Relaxed structures from a DFT study of these cases:
- an O vacancy with 2 N in place of 2 O beside it near the interface of amorphous SiO2 on amorphous InGaZnO4 (model 2)
- an O vacancy near the interface of amorphous SiO2 on amorphous InGaZnO4 (model 2)

They can include metastable forms and reference structures, such as a clean host or a free molecule. Learned potentials proposed many of the starting structures, and made any amorphous part.

A periodic cell (Ga20In20N2O147Si35Zn20, charge +1, net moment 1 μB), relaxed in r2SCAN:
244
Lattice="11 0 0 0 11 0 0 0 26.7144" pbc="T T T"
In 8.365 5.732 0.029
O 6.979 1.425 0.122
In 10.994 9.061 0.088
Zn 9.026 1.182 0.213
O 3.543 9.055 0.19
O 7.259 3.912 0.493
Zn 10.741 3.531 0.59
O 6.702 6.861 0.752
Zn 5.889 0.134 0.928
O 6.806 9.453 0.905
O 9.735 10.58 0.995
Ga 2.553 10.54 1.099
Zn 2.651 7.572 1.247
O 9.766 7.873 1.355
Zn 2.372 2.583 1.697
O 3.949 6.258 1.702
O 4.236 0.079 1.782
O 9.557 2.434 1.784
O 1.459 9.2 1.827
O 1.025 4.106 1.998
O 1.621 0.882 2.134
O 9.065 5.351 2.062
Zn 10.714 6.564 2.339
In 8.495 9.259 2.284
Zn 10.56 0.748 2.436
In 7.894 3.456 2.562
In 5.711 6.687 2.598
O 3.523 3.342 2.977
O 1.482 6.853 2.976
In 2.838 5.261 3.196
O 6.605 2.033 3.352
O 7.457 7.667 3.462
Ga 4.561 10.3 3.453
O 6.749 5.089 3.635
Ga 1.637 8.616 3.647
O 8.944 10.846 3.559
O 3.543 8.791 3.744
In 0.052 3.619 3.76
Ga 8.483 6.007 3.805
O 6.356 10.212 3.766
Zn 4.823 2.424 4.021
Zn 1.922 0.841 4.198
O 0.186 1.664 4.265
Ga 7.357 0.699 4.415
O 9.146 4.079 4.387
O 4.439 6.29 4.431
O 10.05 6.756 4.42
O 3.837 0.661 4.471
O 0.912 10.039 4.62
O 1.539 4.652 5.078
Zn 6.851 8.708 5.111
Zn 10.109 0.15 5.162
Ga 5.737 5.174 5.321
Ga 3.731 7.75 5.479
O 4.576 3.682 5.61
O 1.799 7.817 5.577
O 8.622 1.343 5.662
In 0.27 6.32 6.049
O 5.03 9.042 6.041
O 6.667 6.764 6.126
O 8.231 9.614 6.141
O 6.138 1.044 6.167
Ga 2.784 3.681 6.164
O 2.447 1.858 6.361
In 9.017 3.234 6.396
O 7.043 4.246 6.397
In 4.267 0.16 6.508
Ga 1.107 9.518 6.463
O 0.01 0.013 6.951
O 3.991 6.69 7.049
O 9.541 5.279 7.099
Zn 6.084 2.742 7.229
Zn 7.758 0.403 7.269
Ga 7.747 5.805 7.297
O 2.672 9.998 7.284
Ga 0.951 1.504 7.426
O 10.867 2.986 7.437
Zn 5.594 7.741 7.509
O 10.842 8.398 7.457
Ga 9.029 8.874 7.57
O 2.785 4.257 7.907
O 7.962 2.272 8.138
O 0.985 6.094 8.095
Ga 2.907 6.109 8.393
O 8.284 7.385 8.367
O 4.726 0.356 8.574
Zn 10.897 4.544 8.566
O 8.339 10.14 8.806
Zn 3.239 2.803 9.037
O 5.288 3.1 8.973
O 7.122 5.277 9.04
O 1.754 1.488 9.119
Ga 0.595 7.792 9.133
In 3.646 9.595 9.121
O 5.409 8.424 9.246
O 2.435 7.832 9.308
Ga 8.522 2.667 9.815
Ga 8.637 6.127 9.83
Ga 5.605 4.677 9.922
O 4.052 5.753 9.925
O 9.963 1.562 10.149
Zn 9.737 10.672 10.083
O 9.414 4.343 10.162
O 10.386 6.857 10.2
In 7.08 9.014 10.265
In 5.223 1.31 10.351
O 0.184 9.352 10.356
Ga 0.706 1.986 10.524
O 1.097 3.769 10.928
O 3.775 2.726 10.978
O 3.492 10.583 10.987
O 7.256 2.147 11.11
O 7.969 7.225 11.159
O 6.034 10.597 11.304
Ga 3.999 6.872 11.411
O 8.653 9.849 11.58
O 6.004 4.942 11.723
In 1.628 10.075 11.681
Ga 2.731 3.876 11.868
Zn 10.51 4.503 11.856
In 9.852 8.133 11.988
O 0.87 1.024 12.076
O 2.836 8.186 12.093
O 5.423 7.781 12.187
O 0.026 6.285 12.371
In 7.477 0.404 12.546
Zn 6.759 3.437 12.628
O 3.181 5.58 12.571
In 4.468 9.653 12.707
In 7.006 6.51 12.896
Zn 1.617 7.069 13.125
O 0.474 8.852 13.316
O 6.063 1.951 13.569
O 2.372 3.351 13.587
O 10.309 3.534 13.615
O 8.008 4.703 13.559
O 8.917 7.361 13.724
O 2.485 10.404 13.718
O 8.972 0.835 13.812
In 0.765 1.994 13.892
O 5.793 10.508 14.082
Si 1.189 9.8 14.455
Si 9.12 4.109 14.6
In 3.174 4.907 14.647
Si 5.611 0.971 14.786
O 0.085 10.935 14.834
N 6.696 7.566 14.902
O 2.01 6.606 15.085
Si 8.332 7.964 15.107
O 8.755 9.52 15.132
Si 9.449 10.953 15.054
O 4.089 1.184 15.278
O 8.329 3.001 15.45
O 4.06 8.228 15.464
Si 5.291 7.193 15.568
O 9.781 5.09 15.728
O 1.516 2.022 15.756
O 1.538 9.039 15.829
N 4.774 5.683 15.952
O 6.591 1.156 16.075
Si 2.551 7.814 16.052
Si 3.031 1.971 16.197
O 3.638 3.525 16.285
O 9.182 0.717 16.448
Si 8.007 1.825 16.502
O 8.849 7.348 16.514
Si 9.311 5.902 17.068
Si 4.588 4.534 17.199
O 2.736 7.569 17.614
O 3.074 1.475 17.716
O 5.897 3.823 17.763
O 8.109 5.123 17.823
O 8.022 2.434 17.992
O 10.46 6.147 18.169
O 0.652 0.613 18.482
Si 7.368 3.831 18.46
O 3.722 4.981 18.469
Si 1.931 1.578 18.844
O 1.399 3.074 19.167
Si 2.587 7.916 19.201
O 9.77 9.652 19.355
O 2.995 9.44 19.518
O 1.094 7.532 19.636
Si 10.849 6.512 19.709
Si 10.784 10.899 19.654
Si 3.838 5.422 20.034
O 2.747 1.024 20.132
O 7.364 3.858 20.067
O 3.59 7.006 20.054
O 9.896 1.028 20.421
O 0.217 5.105 20.438
O 9.712 7.332 20.541
Si 1.302 3.901 20.57
O 5.301 5.248 20.613
Si 2.491 10.514 20.637
Si 9.249 8.881 20.729
O 0.899 10.327 20.699
O 2.746 4.581 20.866
O 7.659 8.945 21.084
Si 6.506 4.456 21.314
O 0.976 2.829 21.737
Si 9.37 0.524 21.877
O 9.778 9.903 21.941
O 7.748 0.477 21.973
O 3.13 10.367 22.082
O 5.857 3.284 22.213
O 7.371 5.481 22.18
Si 7.203 9.957 22.307
O 5.61 9.853 22.366
O 10.042 1.495 22.975
Si 4.373 10.612 23.062
Si 0.47 2.261 23.16
O 4.816 1.14 23.296
O 9.631 4.984 23.363
O 8.822 7.393 23.377
Si 8.261 5.862 23.477
Si 5.286 2.651 23.569
O 7.784 9.683 23.805
O 1.401 1.226 24.017
O 3.948 3.4 24.157
O 0.501 3.5 24.183
O 0.935 6.035 24.278
Si 8.863 8.632 24.422
Si 10.786 4.904 24.467
O 3.941 9.992 24.481
O 6.442 2.786 24.712
O 3.19 7.408 24.81
O 7.527 5.582 24.859
O 10.287 9.173 24.872
Si 2.046 6.408 25.395
Si 4.012 8.679 25.411
O 5.583 8.287 25.474
Si 1.216 1.284 25.643
Si 3.467 3.554 25.692
O 8.175 8.083 25.823
O 2.763 4.994 25.901
O 10.225 4.907 26.014
O 10.794 1.853 26.175
O 2.383 2.393 26.238
Si 6.364 2.883 26.334
O 1.542 10.826 26.26
O 4.766 3.192 26.641
O 1.29 7.161 26.612
Si 6.742 8.209 26.566

A periodic cell (Ga20In20N2O147Si35Zn20, charge -1, net moment 1 μB), relaxed in r2SCAN:
244
Lattice="11 0 0 0 11 0 0 0 26.7144" pbc="T T T"
O 6.973 1.429 0.1
In 8.379 5.759 0.064
In 10.989 9.052 0.084
Zn 9.021 1.167 0.211
O 3.524 9.048 0.182
O 7.251 3.928 0.485
Zn 10.721 3.523 0.609
O 6.696 6.885 0.742
O 6.804 9.481 0.898
Zn 5.914 0.182 1.017
O 9.737 10.563 0.983
Ga 2.54 10.54 1.107
Zn 2.633 7.564 1.254
O 9.739 7.835 1.308
O 9.518 2.411 1.749
Zn 2.346 2.57 1.735
O 3.94 6.251 1.677
O 4.224 0.072 1.786
O 1.441 9.194 1.817
O 1.005 4.082 2.005
O 1.609 0.87 2.135
O 9.059 5.333 2.063
In 8.492 9.244 2.284
Zn 10.543 0.75 2.45
Zn 10.69 6.57 2.368
In 7.879 3.441 2.567
In 5.692 6.69 2.594
O 3.572 3.358 2.907
O 1.479 6.853 2.95
In 2.837 5.256 3.196
O 6.585 1.989 3.309
O 7.455 7.656 3.44
Ga 4.548 10.29 3.461
O 8.934 10.844 3.54
O 6.722 5.071 3.607
Ga 1.639 8.609 3.655
O 3.543 8.776 3.722
O 6.349 10.201 3.747
In 0.054 3.643 3.809
Ga 8.459 5.987 3.817
Zn 4.808 2.411 4.009
O 0.155 1.662 4.237
Zn 1.902 0.852 4.258
Ga 7.34 0.687 4.426
O 9.115 4.077 4.381
O 4.415 6.282 4.413
O 10.042 6.746 4.396
O 3.832 0.654 4.477
O 0.903 10.04 4.612
O 1.555 4.66 5.064
Zn 6.851 8.692 5.105
Zn 10.083 0.134 5.166
Ga 5.71 5.153 5.302
Ga 3.734 7.735 5.491
O 8.616 1.358 5.646
O 4.551 3.664 5.576
O 1.808 7.817 5.553
O 5.035 9.032 6.031
In 0.253 6.341 6.059
O 6.645 6.741 6.053
O 8.251 9.624 6.088
O 6.145 1.028 6.165
Ga 2.773 3.672 6.172
O 2.391 1.851 6.31
In 9.007 3.246 6.409
O 7.015 4.224 6.38
In 4.275 0.137 6.519
Ga 1.096 9.524 6.46
O 0.003 0.021 6.945
O 4.017 6.673 7.049
O 9.504 5.311 7.094
Zn 7.785 0.413 7.276
Zn 6.094 2.723 7.26
Ga 7.701 5.803 7.267
O 2.67 9.976 7.275
Ga 0.927 1.521 7.438
O 10.872 3.025 7.415
O 10.82 8.37 7.384
Zn 5.618 7.738 7.522
Ga 9.005 8.856 7.538
O 2.83 4.236 7.91
O 7.98 2.276 8.141
O 1.004 6.072 8.066
O 8.1 7.437 8.296
Ga 2.921 6.094 8.398
O 4.69 0.365 8.582
Zn 10.859 4.577 8.592
O 8.366 10.147 8.773
O 5.306 3.077 8.998
O 7.114 5.248 9.009
O 1.751 1.498 9.112
Zn 3.259 2.782 9.057
Ga 0.587 7.794 9.099
In 3.623 9.588 9.143
O 2.436 7.804 9.29
O 5.398 8.441 9.255
Ga 8.557 2.661 9.827
Ga 8.604 6.139 9.777
Ga 5.613 4.663 9.939
O 4.065 5.748 9.938
O 10.263 6.943 10.018
O 9.988 1.532 10.121
O 9.433 4.345 10.148
Zn 9.788 10.627 10.063
In 7.121 8.988 10.233
O 0.279 9.38 10.27
In 5.231 1.277 10.381
Ga 0.714 1.982 10.541
O 1.122 3.756 10.944
O 3.784 2.697 10.995
O 3.509 10.581 11.016
O 7.302 2.113 11.12
O 7.923 7.181 11.144
O 6.068 10.554 11.308
Ga 3.979 6.863 11.434
O 8.72 9.785 11.552
O 6.035 4.908 11.731
In 1.628 10.059 11.702
Zn 10.582 4.631 11.84
Ga 2.75 3.857 11.886
In 9.899 7.986 11.96
O 0.884 1.02 12.093
O 2.824 8.177 12.123
O 5.395 7.74 12.266
In 7.541 0.351 12.513
O 0.013 6.292 12.534
Zn 6.814 3.416 12.627
O 3.217 5.552 12.584
In 4.476 9.638 12.725
In 7 6.507 12.915
Zn 1.574 7.057 13.157
O 0.456 8.925 13.311
O 6.1 1.936 13.567
O 2.416 3.329 13.615
O 10.307 3.5 13.62
O 8.011 4.716 13.599
O 8.816 7.44 13.719
O 2.506 10.411 13.762
O 8.954 0.819 13.853
In 0.781 2.01 13.901
O 5.815 10.491 14.097
Si 1.189 9.819 14.465
Si 9.151 4.112 14.6
In 3.186 4.927 14.643
Si 5.647 0.96 14.776
O 0.104 10.97 14.877
N 6.677 7.622 15.005
O 2.014 6.595 15.144
Si 8.314 7.997 15.14
Si 9.471 10.964 15.095
O 8.79 9.534 15.242
O 4.126 1.181 15.286
O 8.338 3.033 15.485
O 4.033 8.263 15.538
Si 5.271 7.235 15.629
O 9.828 5.078 15.741
O 1.546 2.034 15.777
O 1.502 9.039 15.847
N 4.762 5.714 15.983
O 6.612 1.156 16.084
Si 2.522 7.822 16.08
Si 3.067 1.977 16.187
O 3.682 3.523 16.293
O 9.211 0.755 16.482
Si 8.018 1.841 16.51
O 8.877 7.338 16.518
Si 9.355 5.902 17.06
Si 4.596 4.555 17.203
O 3.106 1.48 17.716
O 2.683 7.579 17.653
O 5.917 3.884 17.796
O 8.176 5.123 17.859
O 8.007 2.436 18.013
O 10.51 6.169 18.165
O 0.672 0.614 18.472
Si 7.392 3.851 18.471
O 3.711 4.969 18.481
Si 1.951 1.586 18.823
O 1.403 3.077 19.159
Si 2.58 7.918 19.232
O 9.788 9.652 19.34
O 2.998 9.441 19.551
Si 10.792 10.909 19.636
Si 10.853 6.513 19.713
O 1.1 7.535 19.719
Si 3.834 5.418 20.037
O 2.755 1.038 20.125
O 7.385 3.88 20.084
O 3.6 7.006 20.066
O 9.888 1.034 20.391
O 0.203 5.096 20.439
O 9.695 7.332 20.526
Si 1.296 3.898 20.562
O 5.294 5.242 20.626
Si 2.49 10.536 20.644
Si 9.246 8.885 20.707
O 0.897 10.356 20.703
O 2.734 4.588 20.873
O 7.653 8.957 21.054
Si 6.507 4.459 21.322
O 0.971 2.817 21.721
Si 9.361 0.532 21.847
O 7.738 0.487 21.932
O 9.769 9.912 21.916
O 3.124 10.401 22.09
O 5.862 3.272 22.204
O 7.348 5.489 22.208
O 5.604 9.859 22.345
Si 7.197 9.968 22.28
O 10.027 1.5 22.948
Si 0.459 2.257 23.148
Si 4.377 10.617 23.067
O 4.841 1.137 23.31
O 9.625 5.005 23.361
O 8.803 7.413 23.364
Si 8.256 5.88 23.492
Si 5.296 2.656 23.572
O 7.787 9.71 23.774
O 1.384 1.22 24.001
O 3.95 3.4 24.143
O 0.488 3.503 24.156
O 0.937 6.03 24.263
Si 8.855 8.654 24.412
Si 10.781 4.906 24.467
O 3.936 9.987 24.471
O 6.456 2.811 24.702
O 3.192 7.407 24.791
O 7.543 5.611 24.883
O 10.287 9.179 24.853
Si 2.048 6.408 25.382
Si 4.004 8.678 25.412
O 5.577 8.299 25.466
Si 1.212 1.282 25.636
Si 3.462 3.548 25.683
O 8.158 8.129 25.805
O 2.765 4.992 25.877
O 10.226 4.901 26.008
O 10.787 1.852 26.152
O 2.379 2.39 26.207
O 1.546 10.826 26.248
Si 6.369 2.894 26.33
O 4.766 3.19 26.618
O 1.289 7.165 26.588
Si 6.734 8.237 26.565

A periodic cell (Ga20In20N2O147Si35Zn20, charge -2), relaxed in r2SCAN:
244
Lattice="11 0 0 0 11 0 0 0 26.7144" pbc="T T T"
In 8.375 5.734 0.075
In 10.993 9.02 0.087
O 3.516 9.055 0.146
Zn 9.015 1.13 0.231
O 6.968 1.405 0.151
O 7.231 3.911 0.518
Zn 10.706 3.493 0.627
O 6.706 6.886 0.733
O 6.818 9.468 0.913
O 9.745 10.531 1
Zn 5.924 0.162 1.094
Ga 2.537 10.52 1.122
Zn 2.662 7.562 1.253
O 9.736 7.805 1.314
O 3.962 6.237 1.676
O 4.22 0.026 1.824
O 9.502 2.381 1.758
Zn 2.327 2.54 1.755
O 1.433 9.17 1.813
O 0.99 4.055 2.026
O 9.056 5.303 2.069
O 1.614 0.838 2.168
In 8.493 9.215 2.297
Zn 10.697 6.528 2.358
Zn 10.544 0.728 2.466
In 7.876 3.409 2.593
In 5.72 6.648 2.593
O 3.561 3.339 2.912
O 1.492 6.825 2.913
In 2.843 5.242 3.196
O 6.571 1.969 3.347
O 7.467 7.621 3.457
Ga 4.539 10.247 3.504
O 8.909 10.828 3.541
O 6.737 5.051 3.632
Ga 1.593 8.573 3.65
O 3.499 8.745 3.702
O 6.35 10.181 3.743
In 0.057 3.62 3.837
Ga 8.485 5.951 3.835
Zn 4.786 2.388 4.025
O 0.126 1.634 4.231
Zn 1.883 0.826 4.327
O 9.116 4.042 4.381
O 4.433 6.261 4.395
O 10.081 6.693 4.381
O 3.839 0.621 4.517
Ga 7.327 0.665 4.472
O 0.883 10.005 4.617
O 1.541 4.648 5.063
Zn 6.88 8.664 5.13
Zn 10.04 0.066 5.168
Ga 5.708 5.138 5.335
Ga 3.689 7.715 5.443
O 1.756 7.766 5.528
O 4.521 3.653 5.569
O 8.625 1.363 5.662
O 5.016 9.007 5.935
O 6.615 6.732 6.119
O 8.338 9.539 6.062
O 6.182 0.949 6.212
O 2.291 1.822 6.247
Ga 2.735 3.628 6.154
In 0.2 6.342 6.16
In 9.027 3.273 6.448
O 7.01 4.219 6.388
In 4.315 0.047 6.534
Ga 1.056 9.475 6.48
O 10.971 10.98 6.918
O 9.501 5.334 7.011
O 3.935 6.654 6.981
O 2.679 9.864 7.239
Zn 7.887 0.414 7.329
Zn 6.159 2.677 7.264
Ga 7.727 5.818 7.319
Ga 0.85 1.498 7.428
O 10.828 8.301 7.422
O 10.881 3.059 7.455
Zn 5.522 7.72 7.497
Ga 8.998 8.835 7.607
O 2.768 4.128 7.909
O 8.034 2.287 8.143
O 1.019 6.07 8.198
Ga 2.941 5.987 8.361
O 8.157 7.398 8.386
O 4.399 0.626 8.569
O 8.347 10.146 8.759
Zn 3.318 2.511 8.881
Zn 0.137 4.423 8.861
O 5.359 3.07 8.954
O 7.226 5.19 9.02
O 5.382 8.758 9.015
O 1.661 1.424 9.071
Ga 0.587 7.796 9.249
In 3.502 9.729 9.181
O 2.52 7.739 9.493
O 4.258 5.854 9.696
Ga 8.606 2.652 9.847
Ga 5.66 4.655 9.86
Ga 8.658 6.133 9.893
O 0.432 9.571 9.97
O 9.973 1.452 10.139
Zn 9.717 10.514 10.105
O 9.479 4.338 10.189
O 10.263 7.044 10.261
In 5.294 1.376 10.414
In 6.889 8.814 10.426
Ga 0.697 1.935 10.537
O 3.663 2.619 10.841
O 1.027 3.773 10.806
O 7.351 2.072 11.096
Ga 3.659 7.085 11.074
O 3.395 10.564 11.054
O 6.011 10.614 11.236
O 7.788 6.995 11.287
O 8.606 9.641 11.544
O 5.974 4.673 11.642
Ga 2.744 3.885 11.726
In 1.478 10.047 11.711
O 5.253 7.897 11.831
Zn 10.543 4.612 11.967
O 0.939 1.084 12.117
O 2.919 5.683 12.063
O 2.639 8.222 12.248
In 9.548 7.864 12.392
In 7.464 0.269 12.537
Zn 6.989 3.381 12.625
In 4.272 9.618 12.789
O 10.77 6.254 12.874
In 6.488 6.323 12.965
Zn 1.546 6.803 13.147
O 0.203 9.117 13.204
O 6.156 1.916 13.496
O 2.675 3.515 13.504
O 10.397 3.381 13.62
O 8.154 4.648 13.551
O 2.406 10.418 13.788
O 8.885 0.568 13.892
In 1.089 2.116 13.897
O 8.043 7.533 13.924
O 5.658 10.541 14.008
In 4.023 5.189 14.222
Si 1.069 9.792 14.436
Si 9.235 4.011 14.599
Si 5.593 1.008 14.718
O 0.179 0.056 14.991
O 2.383 6.448 14.959
O 4.098 1.399 15.194
Si 9.544 10.859 15.153
O 9.269 9.291 15.312
O 8.41 2.924 15.479
Si 8.12 8.135 15.464
O 3.982 8.46 15.605
O 1.344 8.753 15.633
O 1.655 2.4 15.79
O 9.918 4.949 15.759
Si 2.552 7.72 15.948
O 6.552 1.154 16.026
N 6.65 8.65 15.992
Si 3.204 2.372 16.123
O 3.978 3.848 16.12
Si 5.358 7.734 16.132
O 9.115 0.605 16.522
Si 7.981 1.752 16.496
N 5.056 6.202 16.546
O 8.77 7.104 16.54
Si 9.433 5.767 17.076
Si 4.732 4.782 17.283
O 2.524 7.514 17.554
O 3.229 1.866 17.662
O 5.988 3.936 17.841
O 7.938 2.3 18.02
O 8.411 4.911 17.994
O 10.613 6.181 18.125
O 0.786 0.733 18.386
Si 7.433 3.749 18.512
O 3.713 4.814 18.552
Si 2.064 1.726 18.748
Si 2.6 7.89 19.114
O 1.428 3.136 19.226
O 9.887 9.742 19.251
O 3.017 9.43 19.4
Si 10.89 0.012 19.535
Si 10.9 6.527 19.678
O 1.177 7.51 19.766
O 3.698 7.026 19.913
O 2.902 1.049 19.973
Si 3.857 5.429 20.032
O 7.371 3.768 20.136
O 9.972 1.104 20.332
O 9.738 7.397 20.439
O 0.173 5.122 20.472
Si 2.584 10.556 20.488
Si 1.316 3.971 20.606
Si 9.327 8.956 20.598
O 0.987 10.452 20.607
O 5.296 5.239 20.688
O 2.716 4.722 20.939
O 7.736 9.02 20.977
Si 6.501 4.412 21.336
Si 9.44 0.569 21.773
O 1.05 2.872 21.776
O 9.855 9.955 21.833
O 7.816 0.521 21.891
O 3.228 10.404 21.939
O 5.842 3.247 22.248
O 7.368 5.426 22.227
Si 7.285 9.997 22.223
O 5.693 9.87 22.328
O 10.085 1.512 22.912
Si 4.413 10.582 22.997
Si 0.507 2.264 23.159
O 4.842 1.094 23.349
O 9.637 4.968 23.397
O 8.81 7.376 23.364
Si 8.265 5.844 23.499
Si 5.286 2.617 23.602
O 7.879 9.719 23.716
O 1.406 1.209 24.025
O 3.938 3.351 24.187
O 0.501 3.474 24.218
O 0.947 6.001 24.291
Si 8.885 8.632 24.387
O 3.897 9.896 24.357
Si 10.791 4.88 24.499
O 6.442 2.775 24.744
O 3.226 7.341 24.818
O 10.326 9.121 24.849
O 7.551 5.594 24.899
Si 2.062 6.37 25.407
Si 4.004 8.659 25.381
O 5.589 8.328 25.465
Si 1.204 1.26 25.652
Si 3.455 3.509 25.722
O 8.164 8.15 25.789
O 2.759 4.953 25.921
O 10.232 4.886 26.042
O 10.776 1.82 26.175
O 2.366 2.36 26.255
O 1.536 10.806 26.266
Si 6.357 2.863 26.367
O 1.305 7.142 26.604
Si 6.748 8.242 26.558
O 4.755 3.15 26.663

A periodic cell (Ga20In20N2O147Si35Zn20, charge -1, net moment 1 μB), relaxed in r2SCAN:
244
Lattice="11 0 0 0 11 0 0 0 26.7144" pbc="T T T"
O 6.967 1.412 0.134
In 8.377 5.73 0.068
In 10.996 9.028 0.088
Zn 9.019 1.142 0.219
O 3.527 9.058 0.155
O 7.239 3.911 0.515
Zn 10.717 3.499 0.618
O 6.713 6.877 0.744
O 6.812 9.46 0.911
Zn 5.902 0.146 1.016
O 9.743 10.542 0.995
Ga 2.542 10.529 1.112
Zn 2.666 7.566 1.251
O 9.745 7.819 1.328
Zn 2.336 2.553 1.739
O 3.96 6.241 1.689
O 4.227 0.041 1.812
O 9.513 2.389 1.758
O 1.445 9.179 1.817
O 0.994 4.067 2.026
O 9.06 5.312 2.075
O 1.619 0.85 2.162
In 8.493 9.224 2.291
Zn 10.702 6.534 2.358
Zn 10.551 0.732 2.453
In 7.882 3.415 2.586
In 5.719 6.654 2.6
O 3.546 3.336 2.937
O 1.489 6.832 2.932
In 2.842 5.246 3.2
O 6.585 1.983 3.362
O 7.465 7.628 3.464
Ga 4.551 10.257 3.488
O 8.925 10.824 3.545
O 6.74 5.052 3.64
Ga 1.617 8.585 3.648
O 3.523 8.749 3.711
In 0.061 3.62 3.83
Ga 8.481 5.962 3.83
O 6.355 10.178 3.759
Zn 4.798 2.389 4.024
O 0.14 1.637 4.235
Zn 1.899 0.831 4.296
O 9.124 4.049 4.391
O 4.435 6.259 4.414
O 10.07 6.696 4.408
O 3.847 0.623 4.509
Ga 7.339 0.659 4.453
O 0.906 10.013 4.624
O 1.546 4.643 5.075
Zn 6.87 8.666 5.132
Zn 10.069 0.089 5.162
Ga 5.716 5.134 5.337
Ga 3.703 7.712 5.462
O 1.778 7.775 5.536
O 4.543 3.643 5.584
O 8.617 1.341 5.66
O 5.019 9.005 5.972
In 0.228 6.342 6.134
O 6.632 6.724 6.128
O 8.309 9.557 6.084
O 6.163 0.956 6.235
Ga 2.752 3.619 6.155
O 2.33 1.802 6.272
In 9.008 3.246 6.422
O 7.02 4.217 6.41
In 4.284 0.072 6.541
Ga 1.078 9.481 6.479
O 10.979 10.976 6.93
O 3.947 6.648 7.016
O 9.525 5.31 7.099
Zn 7.852 0.394 7.31
Zn 6.139 2.679 7.281
Ga 7.721 5.799 7.335
O 2.684 9.862 7.276
Ga 0.872 1.491 7.435
O 10.876 3.032 7.391
O 10.846 8.304 7.417
Zn 5.533 7.717 7.501
Ga 9.033 8.833 7.579
O 2.792 4.123 7.907
O 8.026 2.271 8.146
O 1.024 6.076 8.176
Ga 2.939 5.969 8.381
O 8.177 7.408 8.375
O 4.404 0.6 8.602
Zn 10.942 4.503 8.672
O 8.364 10.127 8.771
Zn 3.318 2.536 8.916
O 5.369 3.066 8.997
O 1.661 1.457 9.095
O 7.186 5.231 9.059
O 5.383 8.662 9.085
Ga 0.618 7.803 9.235
In 3.534 9.693 9.207
O 2.532 7.712 9.517
Ga 8.586 2.659 9.845
O 4.17 5.768 9.8
Ga 5.642 4.649 9.915
Ga 8.675 6.16 9.865
O 0.473 9.58 9.966
O 9.977 1.492 10.137
Zn 9.79 10.562 10.069
O 9.48 4.357 10.154
O 10.284 7.065 10.248
In 7.046 8.924 10.265
In 5.279 1.35 10.435
Ga 0.696 1.981 10.553
O 3.685 2.626 10.885
O 1.051 3.78 10.916
O 7.348 2.109 11.125
O 3.45 10.526 11.101
Ga 3.658 7.036 11.151
O 7.814 7.09 11.221
O 6.078 10.595 11.18
O 8.69 9.7 11.526
O 5.96 4.718 11.72
In 1.5 10.066 11.714
Ga 2.743 3.859 11.787
Zn 10.554 4.615 11.944
O 5.211 7.812 11.99
O 0.917 1.077 12.12
O 2.587 8.195 12.241
O 2.99 5.645 12.264
In 9.587 7.911 12.334
In 7.476 0.269 12.515
Zn 6.958 3.372 12.67
O 10.719 6.252 12.863
In 6.627 6.386 12.86
In 4.259 9.553 12.856
Zn 1.466 6.854 13.149
O 0.206 9.095 13.224
O 6.094 1.904 13.492
O 2.626 3.436 13.563
O 10.342 3.385 13.618
O 8.101 4.683 13.577
O 2.389 10.4 13.799
O 8.835 0.595 13.922
In 0.994 2.082 13.926
O 8.092 7.561 13.897
O 5.708 10.501 13.986
In 3.722 5.107 14.356
Si 1.042 9.806 14.448
Si 9.204 4.04 14.607
Si 5.592 0.96 14.711
O 0.132 0.067 14.967
O 2.163 6.445 15.024
O 4.081 1.245 15.212
Si 9.501 10.879 15.173
O 3.913 8.373 15.418
O 9.197 9.322 15.368
O 8.365 2.968 15.494
Si 8.107 8.109 15.455
O 9.931 4.965 15.747
O 1.299 8.82 15.696
O 1.643 2.29 15.81
Si 5.274 7.617 15.924
Si 2.471 7.741 15.945
N 6.578 8.509 15.94
O 6.55 1.141 16.016
Si 3.188 2.208 16.145
O 3.981 3.674 16.134
N 4.921 6.018 16.139
O 9.118 0.655 16.535
Si 7.958 1.775 16.499
O 8.745 7.087 16.538
Si 9.473 5.78 17.076
Si 4.735 4.717 17.182
O 2.646 7.588 17.541
O 3.229 1.743 17.69
O 6.068 4.083 17.792
O 7.887 2.309 18.023
O 8.517 4.895 18.034
O 10.663 6.245 18.087
O 0.778 0.702 18.401
Si 7.473 3.78 18.522
O 3.754 4.903 18.454
Si 2.049 1.691 18.774
Si 2.648 7.935 19.119
O 1.439 3.133 19.187
O 9.87 9.732 19.261
O 3.056 9.468 19.427
Si 10.883 10.987 19.552
Si 10.936 6.556 19.657
O 1.215 7.538 19.727
O 3.738 7.048 19.896
O 2.861 1.069 20.041
Si 3.891 5.448 19.974
O 7.386 3.773 20.137
O 9.979 1.095 20.34
O 0.21 5.141 20.425
O 9.772 7.399 20.44
Si 2.577 10.561 20.532
Si 1.336 3.975 20.567
O 5.328 5.239 20.619
Si 9.328 8.949 20.619
O 0.982 10.412 20.615
O 2.753 4.715 20.855
O 7.739 9.006 20.998
Si 6.509 4.426 21.329
Si 9.445 0.57 21.785
O 1.062 2.902 21.757
O 9.857 9.954 21.847
O 7.822 0.519 21.901
O 3.213 10.396 21.982
O 5.829 3.276 22.239
O 7.363 5.449 22.219
Si 7.284 9.997 22.235
O 5.691 9.882 22.327
O 10.101 1.527 22.905
Si 4.42 10.596 23.013
Si 0.521 2.286 23.144
O 4.843 1.116 23.333
O 9.633 4.972 23.39
O 8.816 7.383 23.367
Si 8.264 5.853 23.497
Si 5.282 2.638 23.594
O 7.87 9.719 23.732
O 1.42 1.231 24.014
O 3.934 3.369 24.181
O 0.512 3.494 24.205
O 0.938 6.022 24.289
Si 8.885 8.635 24.396
O 3.932 9.927 24.391
Si 10.789 4.892 24.491
O 6.44 2.793 24.733
O 3.212 7.368 24.809
O 7.547 5.597 24.893
O 10.324 9.133 24.855
Si 2.056 6.389 25.402
Si 4.012 8.666 25.387
O 5.589 8.303 25.469
Si 1.21 1.274 25.642
Si 3.455 3.53 25.716
O 8.17 8.139 25.797
O 2.761 4.974 25.915
O 10.232 4.891 26.036
O 10.781 1.831 26.165
O 2.367 2.379 26.254
O 1.544 10.82 26.259
Si 6.357 2.874 26.357
O 1.304 7.153 26.609
Si 6.75 8.227 26.56
O 4.757 3.168 26.658
